Relaxed structures from a DFT study of P substituting for W at the (112)[1-10] symmetric tilt grain boundary in C11b WSi2

They can include metastable forms and reference structures, such as a clean host or a free molecule. Learned potentials proposed many of the starting structures, and made any amorphous part.

A periodic cell (PSi54W26), relaxed in r2SCAN:
81
Lattice="9.6348 0 0 0 9.6348 0 4.8174 4.8174 11.7056" pbc="T T T"
W 3.22 0.026 0.056
W 6.341 0.027 0.055
W 9.597 3.245 0.069
W 3.184 3.256 0.066
W 6.377 3.257 0.066
W 3.189 6.443 0.06
W 6.374 6.444 0.06
W 9.599 6.436 0.058
P 9.597 0.575 0.536
Si 1.593 8.034 1.305
Si 7.969 8.034 1.305
Si 1.709 1.703 1.419
Si 4.78 1.657 1.36
Si 7.851 1.704 1.418
Si 1.588 4.866 1.359
Si 4.78 4.876 1.351
Si 7.973 4.866 1.359
Si 4.781 8.042 1.361
Si 3.2 3.287 2.703
Si 6.362 3.287 2.703
Si 9.598 3.277 2.696
Si 3.167 6.475 2.673
Si 6.396 6.475 2.673
Si 9.598 6.472 2.665
Si 3.187 9.673 2.674
Si 6.375 9.674 2.673
Si 9.599 9.734 2.786
W 8.001 8.086 3.942
W 11.196 8.086 3.942
W 4.781 1.659 3.974
W 7.969 1.675 3.987
W 11.227 1.674 3.988
W 4.781 4.874 3.983
W 7.989 4.868 3.971
W 11.207 4.867 3.971
W 4.781 8.072 3.971
Si 9.598 6.474 5.247
Si 3.181 3.266 5.275
Si 6.38 3.266 5.276
Si 9.598 3.263 5.265
Si 3.173 6.477 5.26
Si 6.388 6.477 5.26
Si 3.179 9.684 5.258
Si 6.383 9.684 5.257
Si 9.598 9.699 5.28
Si 4.781 4.867 6.602
Si 7.997 4.865 6.578
Si 11.2 4.865 6.578
Si 4.781 8.075 6.581
Si 7.993 8.076 6.568
Si 11.205 8.075 6.569
Si 4.781 11.281 6.582
Si 7.986 11.29 6.585
Si 11.212 11.29 6.585
W 9.599 6.477 7.85
W 6.388 3.255 7.869
W 9.599 3.253 7.86
W 12.809 3.255 7.869
W 6.393 6.467 7.873
W 12.804 6.467 7.873
W 6.389 9.676 7.862
W 9.598 9.679 7.864
W 12.808 9.676 7.862
Si 8.006 4.846 9.149
Si 11.191 4.846 9.149
Si 4.781 4.843 9.186
Si 4.781 8.066 9.156
Si 7.991 8.072 9.15
Si 11.205 8.073 9.15
Si 4.781 11.277 9.156
Si 7.973 11.299 9.164
Si 11.224 11.299 9.164
Si 6.44 6.46 10.459
Si 9.598 6.479 10.46
Si 12.757 6.461 10.459
Si 6.397 9.666 10.473
Si 9.598 9.681 10.467
Si 12.8 9.666 10.473
Si 6.347 12.928 10.513
Si 9.599 12.867 10.467
Si 12.85 12.928 10.513

A periodic cell (PSi112W55), relaxed in r2SCAN with the first 20 atoms held:
168
Lattice="9.0838 0 0 4.5419 9.0292 0 0 0 28.2656" pbc="T T T"
W 1.135 0.499 0
W 5.677 0.499 0
W 5.677 5.014 0
W 10.219 5.014 0
Si 3.406 3.992 1.119
Si 7.948 3.992 1.119
Si 7.948 8.506 1.119
Si 12.49 8.506 1.119
Si 5.677 2.716 1.341
Si 10.219 2.716 1.341
Si 5.677 7.231 1.341
Si 10.219 7.231 1.341
Si 5.677 2.716 26.925
Si 10.219 2.716 26.925
Si 5.677 7.231 26.925
Si 10.219 7.231 26.925
Si 3.406 3.992 27.147
Si 7.948 3.992 27.147
Si 7.948 8.506 27.147
Si 12.49 8.506 27.147
W 3.406 1.678 2.205
W 7.948 1.677 2.205
W 3.406 6.192 2.204
W 7.948 6.192 2.205
Si 1.135 0.539 2.756
Si 5.677 0.539 2.755
Si 5.677 5.054 2.755
Si 10.219 5.054 2.754
Si 3.406 3.943 3.55
Si 7.947 3.943 3.55
Si 7.947 8.457 3.55
Si 12.489 8.457 3.549
W 5.676 2.805 4.086
W 10.219 2.806 4.086
W 5.677 7.32 4.087
W 10.218 7.32 4.087
Si 3.405 1.685 4.747
Si 7.948 1.686 4.748
Si 3.406 6.2 4.747
Si 7.947 6.2 4.749
Si 1.134 0.546 5.411
Si 5.676 0.545 5.41
Si 5.676 5.059 5.408
Si 10.218 5.059 5.407
W 3.406 3.946 6.09
W 7.947 3.946 6.09
W 7.945 8.46 6.092
W 12.49 8.461 6.087
Si 5.676 2.824 6.702
Si 10.218 2.823 6.7
Si 5.676 7.339 6.702
Si 10.218 7.339 6.701
Si 3.405 1.685 7.394
Si 7.946 1.687 7.4
Si 3.406 6.204 7.389
Si 7.947 6.202 7.397
W 1.132 0.565 8.012
W 5.678 0.563 8.005
W 5.679 5.079 8.007
W 10.215 5.078 8.001
Si 3.403 3.969 8.703
Si 7.946 3.966 8.696
Si 7.947 8.483 8.695
Si 12.489 8.48 8.692
Si 5.668 2.818 9.336
Si 10.219 2.821 9.333
Si 10.216 7.339 9.346
Si 5.68 7.339 9.354
W 3.417 1.698 10
W 7.933 1.703 10.021
W 3.41 6.222 9.975
W 7.943 6.222 10.014
Si 1.144 0.558 10.563
Si 5.678 0.561 10.562
Si 5.665 5.077 10.551
Si 10.208 5.081 10.555
Si 7.97 3.98 11.349
Si 3.38 4.014 11.368
Si 7.956 8.482 11.356
Si 12.501 8.462 11.368
W 10.191 2.804 11.837
W 5.707 2.822 11.941
W 5.692 7.335 11.906
W 10.23 7.338 11.888
Si 3.317 1.824 12.709
Si 3.405 6.27 12.73
Si 7.977 1.774 12.784
Si 8.042 6.295 12.791
Si 1.127 0.518 13.008
Si 5.709 0.483 13.003
Si 10.327 4.983 13.032
Si 5.832 5.071 13.001
P 4.609 3.324 14.133
W 7.998 3.988 14.132
W 12.5 8.501 14.133
W 7.979 8.565 14.133
Si 10.329 4.984 15.234
Si 1.127 0.519 15.258
Si 5.709 0.483 15.263
Si 5.832 5.071 15.265
Si 7.977 1.774 15.482
Si 3.405 6.27 15.536
Si 8.042 6.296 15.475
Si 3.317 1.824 15.556
W 5.707 2.822 16.325
W 10.191 2.804 16.429
W 5.693 7.335 16.36
W 10.23 7.338 16.378
Si 3.38 4.015 16.897
Si 7.97 3.98 16.917
Si 7.956 8.482 16.91
Si 12.502 8.462 16.898
Si 1.144 0.558 17.703
Si 5.678 0.561 17.704
Si 5.666 5.078 17.715
Si 10.208 5.081 17.71
W 7.933 1.703 18.245
W 3.417 1.698 18.266
W 3.41 6.223 18.291
W 7.944 6.222 18.252
Si 5.668 2.818 18.93
Si 10.22 2.821 18.933
Si 5.68 7.339 18.912
Si 10.217 7.339 18.92
Si 3.403 3.969 19.563
Si 7.947 3.966 19.57
Si 7.947 8.483 19.571
Si 12.49 8.48 19.573
W 1.132 0.565 20.254
W 5.678 0.563 20.261
W 5.679 5.079 20.259
W 10.216 5.078 20.265
Si 3.406 1.685 20.872
Si 7.947 1.687 20.866
Si 3.406 6.205 20.877
Si 7.947 6.202 20.869
Si 5.676 2.824 21.564
Si 10.219 2.823 21.565
Si 5.676 7.339 21.563
Si 10.218 7.339 21.565
W 3.406 3.945 22.176
W 7.947 3.946 22.175
W 7.946 8.461 22.174
W 12.49 8.461 22.179
Si 1.134 0.546 22.855
Si 5.677 0.545 22.856
Si 5.677 5.059 22.858
Si 10.218 5.059 22.859
Si 3.405 1.685 23.519
Si 7.948 1.686 23.517
Si 3.406 6.2 23.519
Si 7.947 6.2 23.517
W 5.676 2.806 24.18
W 10.219 2.806 24.18
W 5.677 7.32 24.179
W 10.218 7.321 24.179
Si 3.406 3.943 24.716
Si 7.948 3.943 24.716
Si 7.947 8.457 24.716
Si 12.489 8.457 24.717
Si 1.135 0.539 25.51
Si 5.677 0.539 25.51
Si 5.677 5.054 25.511
Si 10.219 5.054 25.511
W 3.406 1.678 26.061
W 7.948 1.677 26.061
W 3.406 6.192 26.061
W 7.948 6.192 26.061

A periodic cell (PSi112W55), relaxed in r2SCAN with the first 20 atoms held:
168
Lattice="9.0838 0 0 4.5419 9.0292 0 0 0 28.2656" pbc="T T T"
W 1.135 0.499 0
W 5.677 0.499 0
W 5.677 5.014 0
W 10.219 5.014 0
Si 3.406 3.992 1.119
Si 7.948 3.992 1.119
Si 7.948 8.506 1.119
Si 12.49 8.506 1.119
Si 5.677 2.716 1.341
Si 10.219 2.716 1.341
Si 5.677 7.231 1.341
Si 10.219 7.231 1.341
Si 5.677 2.716 26.925
Si 10.219 2.716 26.925
Si 5.677 7.231 26.925
Si 10.219 7.231 26.925
Si 3.406 3.992 27.147
Si 7.948 3.992 27.147
Si 7.948 8.506 27.147
Si 12.49 8.506 27.147
W 3.406 1.678 2.212
W 7.948 1.678 2.212
W 3.407 6.192 2.211
W 7.948 6.192 2.211
Si 1.135 0.541 2.764
Si 5.677 0.54 2.763
Si 5.677 5.057 2.763
Si 10.219 5.056 2.763
Si 3.406 3.944 3.555
Si 7.948 3.944 3.555
Si 7.947 8.457 3.556
Si 12.491 8.457 3.556
W 5.677 2.808 4.099
W 10.219 2.807 4.101
W 5.677 7.324 4.098
W 10.219 7.322 4.098
Si 3.405 1.686 4.756
Si 7.949 1.686 4.756
Si 3.405 6.203 4.758
Si 7.949 6.203 4.758
Si 1.135 0.548 5.43
Si 5.677 0.547 5.422
Si 5.677 5.064 5.421
Si 10.219 5.058 5.423
W 3.405 3.95 6.102
W 7.948 3.95 6.102
W 7.955 8.462 6.104
W 12.482 8.462 6.104
Si 5.677 2.832 6.716
Si 10.219 2.829 6.739
Si 5.677 7.346 6.718
Si 10.219 7.34 6.719
Si 3.4 1.689 7.402
Si 7.953 1.689 7.402
Si 3.409 6.204 7.409
Si 7.944 6.204 7.41
W 1.135 0.564 8.019
W 5.677 0.576 8.041
W 5.677 5.09 8.023
W 10.219 5.074 8.047
Si 3.41 3.966 8.703
Si 7.944 3.966 8.703
Si 7.941 8.479 8.704
Si 12.497 8.479 8.704
Si 5.676 2.844 9.368
Si 10.219 2.804 9.419
Si 10.218 7.339 9.375
Si 5.676 7.363 9.383
W 3.397 1.713 10.032
W 7.957 1.713 10.033
W 3.393 6.209 10.026
W 7.959 6.209 10.025
Si 1.135 0.638 10.629
Si 5.676 0.562 10.579
Si 5.676 5.085 10.59
Si 10.218 5.082 10.576
Si 7.933 8.471 11.349
Si 12.503 8.471 11.35
Si 3.372 3.947 11.375
Si 7.98 3.947 11.375
W 5.676 2.84 11.894
W 5.676 7.318 11.898
W 10.218 7.353 11.916
Si 3.489 1.767 12.696
Si 7.862 1.767 12.697
Si 3.411 6.318 12.785
Si 7.941 6.318 12.785
Si 10.217 4.976 12.903
Si 5.675 0.523 13.002
Si 1.136 0.578 12.968
Si 5.675 5.049 13.023
P 10.217 2.782 13.825
W 3.322 3.964 14.087
W 8.029 3.965 14.088
W 7.931 8.572 14.117
W 12.505 8.572 14.118
Si 1.133 0.48 15.224
Si 5.676 0.521 15.243
Si 5.676 5.057 15.233
Si 10.218 5.162 15.188
Si 3.471 1.758 15.526
Si 7.881 1.758 15.526
Si 3.416 6.327 15.457
Si 7.935 6.328 15.456
W 10.218 2.853 16.243
W 5.676 2.841 16.358
W 5.676 7.342 16.362
W 10.217 7.366 16.355
Si 3.414 3.985 16.9
Si 7.937 3.985 16.9
Si 7.946 8.485 16.903
Si 12.49 8.485 16.903
Si 1.134 0.586 17.679
Si 5.676 0.575 17.693
Si 5.676 5.097 17.687
Si 10.218 5.096 17.667
W 3.389 1.722 18.224
W 7.963 1.722 18.224
W 3.399 6.223 18.228
W 7.953 6.223 18.229
Si 5.676 2.835 18.899
Si 10.218 2.821 18.937
Si 5.676 7.347 18.9
Si 10.218 7.347 18.897
Si 3.41 3.976 19.557
Si 7.943 3.976 19.557
Si 7.946 8.488 19.559
Si 12.491 8.488 19.56
W 1.134 0.572 20.235
W 5.676 0.576 20.231
W 5.676 5.088 20.239
W 10.218 5.085 20.222
Si 3.407 1.69 20.86
Si 7.946 1.69 20.86
Si 3.405 6.206 20.854
Si 7.947 6.206 20.854
Si 10.218 7.344 21.549
Si 5.676 2.831 21.551
Si 10.218 2.831 21.554
Si 5.677 7.343 21.553
W 3.405 3.951 22.158
W 7.948 3.951 22.157
W 7.949 8.464 22.158
W 12.488 8.464 22.158
Si 1.135 0.547 22.843
Si 5.677 0.548 22.845
Si 5.677 5.062 22.846
Si 10.219 5.062 22.843
Si 3.406 1.688 23.509
Si 7.948 1.688 23.509
Si 3.406 6.203 23.508
Si 7.948 6.203 23.508
W 5.677 2.808 24.164
W 10.219 2.808 24.164
W 5.677 7.323 24.166
W 10.219 7.323 24.165
Si 3.406 3.944 24.71
Si 7.947 3.944 24.71
Si 7.948 8.458 24.71
Si 12.49 8.458 24.71
Si 1.135 0.541 25.505
Si 5.677 0.541 25.505
Si 5.677 5.056 25.505
Si 10.219 5.056 25.504
W 3.406 1.678 26.052
W 7.948 1.678 26.052
W 3.406 6.192 26.052
W 7.948 6.192 26.052

A slab (PSi112W55), relaxed in r2SCAN with the first 20 atoms held:
168
Lattice="9.0838 0 0 4.5419 9.0292 0 0 0 40.47" pbc="T T F"
Si 5.676 2.762 17.906
Si 10.218 2.762 17.906
Si 5.676 7.276 17.906
Si 10.218 7.276 17.906
Si 3.405 4.038 18.129
Si 7.947 4.038 18.129
Si 7.947 8.552 18.129
Si 12.489 8.552 18.129
W 1.134 0.542 19.252
W 5.676 0.542 19.252
W 5.676 5.057 19.252
W 10.218 5.057 19.252
Si 3.405 4.036 20.371
Si 7.947 4.036 20.371
Si 7.947 8.551 20.371
Si 12.489 8.551 20.371
Si 5.676 2.761 20.596
Si 10.218 2.761 20.596
Si 5.676 7.275 20.596
Si 10.218 7.275 20.596
Si 3.405 2.212 6.502
Si 7.947 2.212 6.502
Si 3.405 6.727 6.502
Si 7.947 6.727 6.502
W 5.676 2.812 7.374
W 10.218 2.812 7.374
W 5.676 7.327 7.374
W 10.218 7.327 7.374
Si 3.405 4.01 7.986
Si 7.947 4.01 7.986
Si 7.947 8.525 7.986
Si 12.489 8.525 7.986
Si 1.134 0.6 8.485
Si 5.676 0.6 8.485
Si 5.676 5.115 8.485
Si 10.218 5.115 8.485
W 3.405 1.739 9.262
W 7.947 1.739 9.262
W 3.405 6.254 9.262
W 7.947 6.254 9.262
Si 5.676 2.852 9.885
Si 10.218 2.852 9.885
Si 5.676 7.367 9.885
Si 10.218 7.367 9.885
Si 3.405 3.995 10.537
Si 7.947 3.995 10.537
Si 7.947 8.51 10.537
Si 12.489 8.51 10.537
W 1.134 0.604 11.21
W 5.676 0.604 11.21
W 5.676 5.119 11.21
W 10.218 5.119 11.21
Si 3.405 1.728 11.841
Si 7.947 1.728 11.841
Si 3.405 6.243 11.841
Si 7.947 6.243 11.841
Si 5.676 2.861 12.528
Si 10.218 2.861 12.528
Si 5.676 7.376 12.528
Si 10.218 7.376 12.528
W 3.405 3.992 13.151
W 7.947 3.992 13.151
W 7.947 8.507 13.151
W 12.489 8.507 13.151
Si 1.134 0.593 13.814
Si 5.676 0.593 13.814
Si 5.676 5.107 13.814
Si 10.218 5.107 13.814
Si 3.405 1.728 14.492
Si 7.947 1.728 14.492
Si 3.405 6.242 14.492
Si 7.947 6.242 14.492
W 5.676 2.853 15.151
W 10.218 2.853 15.151
W 5.676 7.368 15.15
W 10.218 7.368 15.15
Si 3.405 3.988 15.692
Si 7.947 3.988 15.692
Si 7.947 8.503 15.692
Si 12.489 8.503 15.692
Si 1.134 0.586 16.481
Si 5.676 0.586 16.481
Si 5.676 5.101 16.48
Si 10.218 5.101 16.48
W 3.405 1.722 17.039
W 7.947 1.722 17.039
W 3.405 6.237 17.039
W 7.947 6.237 17.039
W 3.405 1.722 21.462
W 7.947 1.721 21.462
W 3.405 6.237 21.464
W 7.947 6.236 21.463
Si 1.134 0.584 22.018
Si 5.676 0.584 22.018
Si 5.676 5.098 22.018
Si 10.217 5.098 22.018
Si 3.405 3.986 22.809
Si 7.947 3.986 22.809
Si 7.947 8.5 22.808
Si 12.489 8.5 22.809
W 5.676 2.849 23.348
W 10.217 2.849 23.348
W 5.676 7.364 23.35
W 10.217 7.364 23.35
Si 3.405 1.727 24.009
Si 7.947 1.728 24.011
Si 3.405 6.243 24.013
Si 7.947 6.242 24.012
Si 1.135 0.588 24.682
Si 5.675 0.588 24.682
Si 5.676 5.106 24.684
Si 10.217 5.106 24.684
W 3.405 3.988 25.349
W 7.946 3.99 25.353
W 7.947 8.502 25.352
W 12.488 8.502 25.353
Si 5.675 2.866 25.972
Si 10.218 2.866 25.972
Si 5.675 7.38 25.979
Si 10.218 7.38 25.979
Si 3.405 1.728 26.66
Si 7.947 1.731 26.66
Si 3.405 6.238 26.665
Si 7.946 6.244 26.668
W 1.123 0.599 27.283
W 5.686 0.599 27.283
W 5.674 5.125 27.285
W 10.219 5.125 27.285
Si 3.405 4.003 27.973
Si 7.947 4.005 27.965
Si 7.947 8.511 27.96
Si 12.489 8.514 27.963
Si 5.67 2.861 28.597
Si 10.223 2.861 28.597
Si 5.682 7.372 28.631
Si 10.211 7.371 28.63
W 3.405 1.73 29.208
W 7.947 1.745 29.259
W 3.405 6.253 29.3
W 7.947 6.257 29.266
Si 1.147 0.608 29.908
Si 5.663 0.607 29.907
Si 5.684 5.131 29.928
Si 10.209 5.131 29.928
Si 3.405 3.975 30.62
Si 7.947 4.011 30.612
Si 7.947 8.528 30.619
Si 12.489 8.5 30.588
W 5.666 2.866 31.156
W 10.227 2.867 31.155
W 5.688 7.373 31.218
W 10.207 7.372 31.218
Si 7.946 1.741 31.936
Si 3.405 1.866 32.001
Si 3.405 6.266 32.021
Si 7.946 6.265 32.111
Si 1.112 0.658 32.447
Si 5.697 0.657 32.446
Si 5.653 5.084 32.49
Si 10.237 5.083 32.491
W 7.946 3.895 33.115
W 12.488 8.511 33.075
W 7.947 8.607 33.114
Si 5.585 3.09 33.759
Si 10.307 3.089 33.759
Si 5.676 7.888 33.938
Si 10.216 7.889 33.938
P 3.402 2.031 34.3

A slab (PSi112W55), relaxed in r2SCAN with the first 20 atoms held:
168
Lattice="9.0838 0 0 4.5419 9.0292 0 0 0 40.47" pbc="T T F"
Si 5.676 2.762 17.906
Si 10.218 2.762 17.906
Si 5.676 7.276 17.906
Si 10.218 7.276 17.906
Si 3.405 4.038 18.129
Si 7.947 4.038 18.129
Si 7.947 8.552 18.129
Si 12.489 8.552 18.129
W 1.134 0.542 19.252
W 5.676 0.542 19.252
W 5.676 5.057 19.252
W 10.218 5.057 19.252
Si 3.405 4.036 20.371
Si 7.947 4.036 20.371
Si 7.947 8.551 20.371
Si 12.489 8.551 20.371
Si 5.676 2.761 20.596
Si 10.218 2.761 20.596
Si 5.676 7.275 20.596
Si 10.218 7.275 20.596
P 5.158 0.686 5.977
Si 3.393 6.717 6.519
Si 3.334 1.826 6.639
Si 7.993 2.107 6.59
Si 7.933 6.601 6.581
W 10.206 7.43 7.346
W 5.679 2.748 7.39
W 10.232 2.805 7.375
W 5.675 7.329 7.376
Si 3.422 3.951 7.905
Si 7.918 4.018 7.947
Si 7.932 8.539 7.931
Si 12.502 8.545 7.963
Si 10.242 5.128 8.414
Si 1.124 0.6 8.512
Si 5.647 5.111 8.462
Si 5.674 0.593 8.572
W 3.395 6.255 9.245
W 3.422 1.737 9.279
W 7.939 1.737 9.267
W 7.953 6.242 9.259
Si 5.682 2.859 9.914
Si 10.212 2.867 9.874
Si 5.682 7.359 9.885
Si 10.213 7.359 9.873
Si 3.401 4.011 10.513
Si 7.954 4.008 10.523
Si 7.949 8.502 10.534
Si 12.487 8.503 10.534
W 1.134 0.607 11.203
W 5.677 0.604 11.226
W 5.673 5.121 11.207
W 10.22 5.118 11.212
Si 7.949 1.73 11.847
Si 3.403 6.241 11.832
Si 7.948 6.237 11.844
Si 3.403 1.728 11.852
Si 5.676 2.864 12.532
Si 10.219 2.866 12.524
Si 5.675 7.376 12.528
Si 10.217 7.376 12.525
W 3.406 3.991 13.149
W 7.946 3.99 13.152
W 7.944 8.504 13.152
W 12.49 8.505 13.151
Si 1.133 0.592 13.814
Si 5.676 0.592 13.822
Si 5.676 5.107 13.812
Si 10.217 5.109 13.807
Si 3.405 1.729 14.493
Si 7.947 1.728 14.492
Si 3.404 6.242 14.49
Si 7.947 6.242 14.492
W 10.218 2.853 15.149
W 5.676 2.852 15.156
W 5.676 7.366 15.151
W 10.218 7.366 15.152
Si 3.405 3.989 15.691
Si 7.947 3.988 15.692
Si 7.946 8.502 15.693
Si 12.489 8.502 15.691
Si 1.134 0.586 16.48
Si 5.676 0.586 16.483
Si 5.676 5.101 16.48
Si 10.218 5.1 16.48
W 3.404 1.722 17.041
W 7.948 1.722 17.04
W 3.405 6.237 17.039
W 7.947 6.237 17.04
W 3.405 1.721 21.462
W 7.947 1.721 21.464
W 3.405 6.236 21.465
W 7.947 6.236 21.463
Si 1.134 0.584 22.017
Si 5.676 0.584 22.017
Si 5.676 5.098 22.017
Si 10.218 5.098 22.018
Si 3.405 3.987 22.81
Si 7.947 3.985 22.808
Si 7.947 8.5 22.807
Si 12.489 8.5 22.809
W 5.676 2.85 23.35
W 10.217 2.85 23.35
W 5.676 7.365 23.351
W 10.217 7.365 23.351
Si 3.405 1.728 24.006
Si 7.947 1.728 24.012
Si 3.405 6.245 24.014
Si 7.947 6.242 24.009
Si 1.133 0.59 24.684
Si 5.676 0.59 24.684
Si 5.675 5.105 24.682
Si 10.218 5.105 24.682
W 3.405 3.991 25.354
W 7.946 3.99 25.354
W 7.946 8.503 25.351
W 12.488 8.503 25.355
Si 5.674 2.867 25.973
Si 10.218 2.867 25.973
Si 5.673 7.383 25.977
Si 10.219 7.383 25.976
Si 3.404 1.728 26.646
Si 7.946 1.73 26.667
Si 3.404 6.242 26.667
Si 7.946 6.243 26.651
W 1.122 0.605 27.288
W 5.687 0.606 27.288
W 5.674 5.126 27.29
W 10.219 5.126 27.29
Si 3.405 4.007 27.98
Si 7.946 4 27.953
Si 7.946 8.518 27.952
Si 12.488 8.518 27.968
Si 5.665 2.862 28.609
Si 10.228 2.862 28.609
Si 5.674 7.378 28.622
Si 10.218 7.378 28.622
W 3.404 1.725 29.212
W 7.946 6.253 29.246
W 7.946 1.755 29.288
W 3.405 6.255 29.302
Si 1.131 0.61 29.932
Si 5.678 0.61 29.933
Si 5.678 5.141 29.921
Si 10.215 5.141 29.921
Si 7.947 4.002 30.577
Si 7.946 8.501 30.57
Si 12.488 8.515 30.616
Si 3.404 3.988 30.652
W 5.628 2.872 31.189
W 10.265 2.872 31.189
W 5.669 7.386 31.2
W 10.224 7.385 31.199
Si 3.405 1.711 31.802
Si 7.947 1.783 32.023
Si 3.405 6.263 32.048
Si 7.946 6.288 31.953
Si 5.645 5.084 32.472
Si 10.249 5.085 32.471
Si 1.165 0.69 32.558
Si 5.644 0.69 32.559
W 7.947 4.031 33.064
W 7.946 8.48 33.074
W 12.489 8.507 33.102
Si 5.844 3.032 33.806
Si 10.053 3.038 33.807
Si 5.678 7.833 33.932
Si 10.216 7.831 33.93

A slab (PSi112W55), relaxed in r2SCAN with the first 20 atoms held:
168
Lattice="9.0838 0 0 4.5419 9.0292 0 0 0 40.47" pbc="T T F"
Si 5.676 2.762 17.906
Si 10.218 2.762 17.906
Si 5.676 7.276 17.906
Si 10.218 7.276 17.906
Si 3.405 4.038 18.129
Si 7.947 4.038 18.129
Si 7.947 8.552 18.129
Si 12.489 8.552 18.129
W 1.134 0.542 19.252
W 5.676 0.542 19.252
W 5.676 5.057 19.252
W 10.218 5.057 19.252
Si 3.405 4.036 20.371
Si 7.947 4.036 20.371
Si 7.947 8.551 20.371
Si 12.489 8.551 20.371
Si 5.676 2.761 20.596
Si 10.218 2.761 20.596
Si 5.676 7.275 20.596
Si 10.218 7.275 20.596
Si 3.405 2.214 6.501
Si 7.947 2.214 6.501
Si 3.405 6.728 6.502
Si 7.947 6.728 6.502
W 5.676 2.813 7.374
W 10.218 2.813 7.374
W 5.676 7.328 7.374
W 10.218 7.328 7.374
Si 3.405 4.011 7.986
Si 7.947 4.011 7.986
Si 7.947 8.525 7.986
Si 12.489 8.525 7.986
Si 1.134 0.601 8.485
Si 5.676 0.601 8.485
Si 5.676 5.116 8.485
Si 10.218 5.116 8.485
W 3.405 1.74 9.262
W 7.947 1.74 9.262
W 3.405 6.255 9.262
W 7.947 6.255 9.262
Si 5.676 2.853 9.885
Si 10.218 2.853 9.885
Si 5.676 7.367 9.885
Si 10.218 7.367 9.885
Si 3.405 3.996 10.537
Si 7.947 3.996 10.537
Si 7.947 8.511 10.537
Si 12.489 8.511 10.537
W 1.134 0.605 11.21
W 5.676 0.605 11.21
W 5.676 5.119 11.21
W 10.218 5.119 11.21
Si 3.405 1.729 11.841
Si 7.947 1.729 11.841
Si 3.405 6.243 11.841
Si 7.947 6.243 11.841
Si 5.676 2.862 12.528
Si 10.218 2.862 12.528
Si 5.676 7.377 12.528
Si 10.218 7.377 12.528
W 3.405 3.992 13.151
W 7.947 3.992 13.151
W 7.947 8.507 13.151
W 12.489 8.507 13.151
Si 1.134 0.593 13.814
Si 5.676 0.593 13.814
Si 5.676 5.108 13.814
Si 10.218 5.108 13.814
Si 3.405 1.728 14.492
Si 7.947 1.728 14.492
Si 3.405 6.243 14.492
Si 7.947 6.243 14.492
W 5.676 2.853 15.151
W 10.218 2.853 15.151
W 5.676 7.368 15.151
W 10.218 7.368 15.151
Si 3.405 3.989 15.692
Si 7.947 3.989 15.692
Si 7.947 8.503 15.692
Si 12.489 8.503 15.692
Si 1.134 0.586 16.48
Si 5.676 0.586 16.48
Si 5.676 5.101 16.48
Si 10.218 5.101 16.48
W 3.405 1.722 17.04
W 7.947 1.722 17.04
W 3.405 6.237 17.039
W 7.947 6.237 17.039
W 3.405 1.721 21.463
W 7.947 1.721 21.464
W 3.406 6.237 21.465
W 7.947 6.236 21.464
Si 1.134 0.584 22.018
Si 5.676 0.585 22.018
Si 5.676 5.099 22.02
Si 10.218 5.099 22.017
Si 3.406 3.987 22.809
Si 7.947 3.986 22.808
Si 7.947 8.501 22.808
Si 12.489 8.501 22.808
W 5.676 2.851 23.353
W 10.218 2.851 23.351
W 5.677 7.365 23.353
W 10.217 7.365 23.35
Si 3.405 1.728 24.009
Si 7.947 1.728 24.011
Si 3.406 6.244 24.012
Si 7.946 6.243 24.009
Si 1.133 0.59 24.686
Si 5.676 0.592 24.685
Si 5.676 5.105 24.687
Si 10.218 5.106 24.678
W 3.405 3.99 25.354
W 7.946 3.99 25.355
W 7.946 8.506 25.354
W 12.489 8.505 25.353
Si 5.676 2.868 25.978
Si 10.218 2.866 25.969
Si 5.674 7.383 25.979
Si 10.219 7.386 25.972
Si 3.405 1.728 26.657
Si 7.947 1.73 26.666
Si 3.404 6.242 26.657
Si 7.946 6.246 26.653
W 1.128 0.607 27.294
W 5.683 0.609 27.291
W 5.674 5.123 27.3
W 10.217 5.125 27.279
Si 3.409 4.005 27.965
Si 7.944 4.002 27.952
Si 7.943 8.522 27.957
Si 12.49 8.517 27.959
Si 5.675 2.861 28.633
Si 10.223 2.858 28.595
Si 5.671 7.369 28.625
Si 10.214 7.384 28.606
W 3.413 1.734 29.245
W 7.939 6.256 29.243
W 7.946 1.745 29.282
W 3.4 6.255 29.272
Si 1.14 0.593 29.949
Si 10.2 5.14 29.896
Si 5.675 0.635 29.951
Si 5.674 5.141 29.976
Si 3.378 3.993 30.563
Si 7.948 4 30.566
Si 7.932 8.5 30.588
Si 12.501 8.511 30.599
W 10.232 2.853 31.138
W 5.661 7.337 31.226
W 10.22 7.41 31.167
W 5.633 2.902 31.262
Si 3.361 1.741 31.907
Si 7.997 1.736 31.989
Si 3.341 6.283 31.951
Si 8.029 6.279 31.95
Si 10.319 5.072 32.421
Si 5.671 0.647 32.619
Si 1.166 0.651 32.633
Si 5.856 5.138 32.691
W 8.091 4.009 33.031
W 7.947 8.461 33.088
W 12.475 8.464 33.089
P 4.245 3.654 33.409
Si 10.194 2.905 33.756
Si 6.223 2.663 33.898
Si 5.665 7.669 33.896
Si 10.207 7.684 33.891
